Relaxed surfaces of N36Ti35 (P3m1)

Miller indices refer to the conventional cell with roughly a = 3.0 Å, c = 87.0 Å. A slab's termination, or an adsorbate's site, needn't be the most stable one. Unless it was free, the lattice is the bulk crystal's, which may come from another functional.

A (0001) slab (N36Ti35), relaxed in r2SCAN with the first 63 atoms held:
71
Lattice="2.9889 0 0 -1.4944 2.5884 0 0 0 100.3373" pbc="T T F"
N 1.494 0.863 12.151
Ti 0 1.726 13.448
N 1.494 0.863 14.737
Ti 0 0 15.917
N 0 1.726 17.146
Ti 1.494 0.863 18.39
N 0 0 19.603
Ti 0 1.726 20.812
N 1.494 0.863 22.046
Ti 0 0 23.276
N 0 1.726 24.493
Ti 1.494 0.863 25.712
N 0 0 26.939
Ti 0 1.726 28.166
N 1.494 0.863 29.387
Ti 0 0 30.609
N 0 1.726 31.832
Ti 1.494 0.863 33.056
N 0 0 34.28
Ti 0 1.726 35.502
N 1.494 0.863 36.726
Ti 0 0 37.948
N 0 1.726 39.172
Ti 1.494 0.863 40.397
N 0 0 41.619
Ti 0 1.726 42.84
N 1.494 0.863 44.066
Ti 0 0 45.29
N 0 1.726 46.512
Ti 1.494 0.863 47.733
N 0 0 48.958
Ti 0 1.726 50.184
N 1.494 0.863 51.405
Ti 0 0 52.626
N 0 1.726 53.852
Ti 1.494 0.863 55.076
N 0 0 56.298
Ti 0 1.726 57.52
N 1.494 0.863 58.745
Ti 0 0 59.969
N 0 1.726 61.19
Ti 1.494 0.863 62.413
N 0 0 63.638
Ti 0 1.726 64.86
N 1.494 0.863 66.083
Ti 0 0 67.308
N 0 1.726 68.531
Ti 1.494 0.863 69.753
N 0 0 70.976
Ti 0 1.726 72.199
N 1.494 0.863 73.423
Ti 0 0 74.646
N 0 1.726 75.87
Ti 1.494 0.863 77.093
N 0 0 78.317
Ti 0 1.726 79.539
N 1.494 0.863 80.764
Ti 0 0 81.989
N 0 1.726 83.207
Ti 1.494 0.863 84.428
N 0 0 85.667
Ti 0 1.726 86.883
N 1.494 0.863 88.071
N 0 0 7.524
Ti 1.494 0.863 8.282
N 0 1.726 9.825
Ti 0 0 10.956
Ti 0 0 89.401
N 1.494 0.863 90.57
Ti 0 1.726 92.105
N 0 0 92.867
